Relaxed surfaces of GdAuTi2O6 (Pmc21)

Miller indices refer to the conventional cell with roughly a = 7.8 Å, b = 5.4 Å, c = 5.5 Å. A slab's termination, or an adsorbate's site, needn't be the most stable one. Unless it was free, the lattice is the bulk crystal's, which may come from another functional.

A (001) slab (8 Au, 8 Gd, 48 O and 16 Ti atoms), relaxed in r2SCAN with the first 32 atoms held:
80
Lattice="7.7587 0 0 0 10.7359 0 0 0 26.4303" pbc="T T F"
O 0 0.897 11.549
O 0 6.265 11.549
Ti 2.006 1.313 11.836
Ti 5.752 1.313 11.836
O 3.879 1.696 11.796
Au 3.879 3.958 11.789
Ti 2.006 6.681 11.836
Ti 5.752 6.681 11.836
O 3.879 7.064 11.796
Au 3.879 9.326 11.789
Gd 0 3.983 12.002
Gd 0 9.351 12.002
O 2.071 5.094 12.764
O 5.688 5.094 12.764
O 2.071 10.462 12.764
O 5.688 10.462 12.764
O 1.465 2.479 13.215
O 6.294 2.479 13.215
O 1.465 7.847 13.215
O 6.294 7.847 13.215
O 0 4.471 14.312
O 0 9.839 14.312
Au 3.879 1.41 14.551
O 3.879 3.672 14.558
Ti 2.006 4.055 14.599
Ti 5.752 4.055 14.599
Au 3.879 6.778 14.551
O 3.879 9.04 14.558
Ti 2.006 9.422 14.599
Ti 5.752 9.422 14.599
Gd 0 1.385 14.765
Gd 0 6.753 14.765
O 1.321 2.538 7.773
O 6.438 7.906 7.773
O 6.962 4.484 8.276
O 0.796 9.852 8.276
Au 4.732 1.561 8.428
O 4.002 3.461 8.353
Au 3.027 6.929 8.428
O 3.757 8.829 8.353
Ti 2.179 3.599 8.826
Ti 5.58 8.967 8.826
O 5.959 0.048 8.874
O 1.8 5.416 8.874
Gd 0.226 1.193 9.119
Gd 7.533 6.561 9.119
Ti 5.623 4.046 9.258
Ti 2.135 9.414 9.258
O 2.17 0.297 10.084
O 5.589 5.665 10.084
O 6.356 2.776 10.437
O 1.529 2.913 10.422
O 1.403 8.144 10.437
O 6.23 8.281 10.422
O 2.148 0.327 15.42
O 5.611 5.695 15.42
O 5.691 0.29 15.485
O 2.068 5.658 15.485
O 1.412 2.934 15.918
O 6.347 8.302 15.918
O 6.285 2.951 15.953
O 1.473 8.319 15.953
O 0.139 0.899 17.018
O 7.619 6.267 17.018
Ti 2.14 1.058 17.186
Ti 5.619 6.426 17.186
Ti 5.86 1.305 17.555
O 3.945 1.717 17.567
Gd 7.666 3.996 17.621
Ti 1.898 6.673 17.555
O 3.814 7.085 17.567
Gd 0.093 9.364 17.621
O 5.629 5.021 18.122
O 2.13 10.389 18.122
Au 3.091 3.466 18.151
Au 4.668 8.834 18.151
O 1.854 5.023 18.41
O 5.905 10.391 18.41
O 6.52 2.422 18.675
O 1.239 7.79 18.675

A (210) slab (8 Au, 8 Gd, 48 O and 16 Ti atoms), relaxed in r2SCAN with the first 26 atoms held:
80
Lattice="5.5251 0 0 0 13.2461 0 0 0 27.848" pbc="T T F"
O 2.582 0.921 11.826
O 1.486 3.393 11.847
O 4.249 3.062 12.087
O 1.486 10.572 12.617
O 4.249 10.241 12.856
O 5.345 12.713 12.877
Ti 2.869 8.979 13.101
Ti 2.869 2.433 13.209
Au 2.822 5.674 13.178
Gd 3.036 12.318 13.163
O 0.067 5.443 13.345
O 1.035 8.099 13.657
O 1.035 1.629 13.87
O 3.798 7.654 13.978
O 3.798 1.184 14.191
O 2.829 3.84 14.503
Ti 0.107 6.849 14.639
Ti 0.107 0.304 14.747
Au 0.06 3.609 14.67
Gd 0.273 10.211 14.685
O 2.582 9.816 14.971
O 1.486 12.288 14.992
O 4.249 11.957 15.231
O 1.486 6.221 15.761
O 4.249 5.89 16.001
O 5.345 8.362 16.022
O 0.186 3.393 7.219
O 5.165 9.498 7.306
Au 3.905 10.968 7.72
O 2.773 12.5 8.196
Gd 0.394 5.405 8.296
Ti 0.065 2.294 8.577
O 1.476 7.49 8.564
O 2.535 5.07 8.783
O 4.376 7.095 8.814
Ti 0.036 8.612 8.773
O 1.552 1.646 9.384
O 4.212 1.381 9.482
O 5.342 3.748 9.727
Ti 2.873 6.651 9.842
Au 2.971 9.683 9.779
Ti 2.811 13.162 9.83
Gd 2.986 3.346 10.149
O 0.193 9.762 10.26
O 1.093 12.451 10.526
O 0.981 5.934 10.707
O 3.899 12.057 10.819
O 3.782 5.489 11.053
O 2.845 8.169 11.272
Au 0.105 7.871 11.495
Ti 0.121 11.236 11.46
Gd 0.3 1.245 11.561
Ti 0.043 4.691 11.649
Ti 2.805 4.592 16.199
Gd 3.062 8.038 16.287
Au 2.868 1.411 16.353
Ti 2.883 11.293 16.388
O 0.082 1.114 16.576
O 1.019 3.794 16.795
O 1.136 10.472 17.03
O 3.744 3.349 17.141
O 3.855 10.078 17.322
O 2.956 12.767 17.589
Gd 0.223 5.937 17.699
Ti 0.11 2.632 18.006
Ti 0.048 9.367 18.018
O 2.579 5.535 18.121
Au 0.208 12.846 18.069
O 1.449 7.902 18.367
O 4.314 7.637 18.464
O 1.614 2.188 19.034
Ti 2.799 0.671 19.075
O 5.298 4.213 19.065
O 4.238 1.793 19.284
Ti 2.827 6.989 19.271
Gd 3.157 3.878 19.552
O 0.011 10.029 19.652
Au 1.142 11.561 20.128
O 2.402 13.032 20.542
O 2.948 5.89 20.629

A (001) slab (4 Au, 4 Gd, 24 O and 8 Ti atoms), relaxed in r2SCAN with the first 20 atoms held:
40
Lattice="5.368 0 0 0 7.7587 0 0 0 25.3338" pbc="T T F"
O 0.897 0 10.453
Ti 1.313 2.006 10.739
O 1.696 3.879 10.699
Au 3.958 3.879 10.692
Ti 1.313 5.752 10.739
Gd 3.983 0 10.906
O 5.094 2.071 11.668
O 5.094 5.688 11.668
O 2.479 1.465 12.119
O 2.479 6.294 12.119
O 4.471 0 13.215
Ti 4.055 2.006 13.502
Au 1.41 3.879 13.455
O 3.672 3.879 13.462
Ti 4.055 5.752 13.502
Gd 1.385 0 13.669
O 0.274 2.071 14.43
O 0.274 5.688 14.43
O 2.888 1.465 14.881
O 2.888 6.294 14.881
Au 4.565 3.879 5.858
O 4.422 0 7.493
Ti 4.119 2.1 8.095
Ti 4.119 5.658 8.095
Gd 1.252 0 8.235
O 3.62 3.879 8.349
O 0.345 2.015 8.832
O 0.345 5.744 8.832
O 2.864 1.415 9.247
O 2.864 6.344 9.247
O 1.433 3.879 15.876
O 0.892 0 16.144
Ti 1.292 2.117 16.284
Ti 1.292 5.642 16.284
Gd 4.007 0 16.533
O 5.051 2.224 17.181
O 5.051 5.534 17.181
Au 3.865 3.879 17.363
O 2.624 2.249 17.535
O 2.624 5.51 17.535

A (100) slab (4 Au, 4 Gd, 24 O and 8 Ti atoms), relaxed in r2SCAN with the first 16 atoms held:
40
Lattice="5.368 0 0 0 5.5251 0 0 0 30.8974" pbc="T T F"
O 2.479 1.486 13.034
O 2.888 4.249 13.034
Ti 1.313 0.107 13.576
O 5.094 1.035 13.64
Ti 4.055 2.869 13.576
O 0.274 3.798 13.64
O 1.696 0.067 15.449
Au 3.958 0.06 15.449
Au 1.41 2.822 15.449
O 3.672 2.829 15.449
Ti 1.313 0.107 17.322
O 5.094 1.035 17.257
Ti 4.055 2.869 17.322
O 0.274 3.798 17.257
O 2.479 1.486 17.863
O 2.888 4.249 17.863
O 1.844 5.517 7.628
Au 3.753 0.606 7.916
Ti 1.411 0.057 9.323
O 5.201 1.203 9.275
O 0.17 3.944 9.478
Ti 4.141 2.854 9.727
O 2.856 4.218 10.051
O 2.507 1.495 10.161
O 4.509 2.58 11.531
Gd 1.423 3.058 11.543
Gd 3.982 0.231 11.555
O 0.866 5.346 11.625
O 4.502 2.583 19.273
Gd 1.386 2.993 19.342
Gd 3.945 0.296 19.355
O 0.859 5.343 19.366
O 2.861 4.257 20.736
O 2.512 1.455 20.847
Ti 1.226 0.092 21.171
O 5.197 1.182 21.419
Ti 3.956 2.82 21.575
O 0.167 3.966 21.623
Au 1.614 3.369 22.981
O 3.524 2.755 23.27

A (012) slab (10 Au, 10 Gd, 60 O and 20 Ti atoms), relaxed in r2SCAN with the first 35 atoms held:
100
Lattice="7.7587 0 0 0 12.0743 0 0 0 26.9679" pbc="T T F"
Ti 2.006 3.364 11.559
Ti 5.752 3.364 11.559
Au 3.879 9.508 11.561
O 2.071 1.527 11.658
O 5.688 1.527 11.658
O 3.879 3.722 11.698
Gd 0 9.388 11.74
O 2.071 8.052 11.909
O 5.688 8.052 11.909
O 3.879 11.517 12.603
O 0 0.265 12.749
Au 3.879 5.737 12.727
Ti 2.006 11.838 12.813
Ti 5.752 11.838 12.813
Gd 0 5.661 12.929
O 1.465 3.769 13.319
O 6.294 3.769 13.319
O 1.465 10.17 13.506
O 6.294 10.17 13.506
O 0 7.898 13.57
Au 3.879 2.207 14.017
Ti 2.006 8.137 14.015
Ti 5.752 8.137 14.015
O 2.071 6.3 14.114
O 5.688 6.3 14.114
Gd 0 2.087 14.196
O 3.879 8.495 14.155
O 2.071 0.751 14.365
O 5.688 0.751 14.365
O 3.879 4.215 15.059
O 0 5.038 15.205
Au 3.879 10.51 15.184
Ti 2.006 4.537 15.27
Ti 5.752 4.537 15.27
Gd 0 10.434 15.385
O 3.879 2.888 7.444
O 0 3.094 7.551
Ti 1.918 2.502 7.934
Ti 5.841 2.502 7.934
Gd 0 8.134 8.142
O 1.576 0.828 8.366
O 6.183 0.828 8.366
Au 3.879 4.844 8.389
Au 3.879 8.834 8.549
O 1.934 9.193 8.507
O 5.825 9.193 8.507
O 0 10.801 8.52
O 1.427 6.436 8.618
O 6.332 6.436 8.618
O 3.879 11.448 8.759
Ti 1.885 11.018 8.979
Ti 5.873 11.018 8.979
Gd 0 4.761 9.287
O 1.917 3.258 9.485
O 5.842 3.258 9.485
O 3.879 6.421 9.904
Au 3.879 0.833 10.274
O 0 7.735 10.298
Ti 2.059 6.919 10.354
Ti 5.7 6.919 10.354
Gd 0 0.988 10.538
O 1.462 11.112 10.734
O 6.296 11.112 10.734
O 1.454 5.372 11.069
O 6.305 5.372 11.069
O 0 3.153 11.151
O 1.483 8.545 15.723
O 6.276 8.545 15.723
O 0 0.591 15.961
O 1.468 2.919 15.973
O 6.291 2.919 15.973
Au 3.879 7.092 16.374
Ti 2.044 0.891 16.572
Ti 5.714 0.891 16.572
O 3.879 1.188 16.629
O 2.012 11.094 16.671
O 5.747 11.094 16.671
O 2.16 5.544 16.814
O 5.599 5.544 16.814
Gd 0 7.011 16.754
O 3.879 9.043 17.386
O 0 9.71 17.602
Ti 2.04 9.362 17.868
Ti 5.718 9.362 17.868
Gd 0 3.204 17.993
O 1.387 1.29 18.202
O 6.371 1.29 18.202
O 0 5.526 18.449
O 1.604 7.645 18.39
O 6.155 7.645 18.39
Ti 2.138 5.749 18.672
Ti 5.62 5.749 18.672
Gd 0 11.635 18.749
Au 3.879 3.555 19.123
O 1.88 3.98 19.176
O 5.879 3.98 19.176
O 3.879 6.245 19.195
O 1.873 10.424 19.387
O 5.886 10.424 19.387
Au 3.879 10.591 19.592
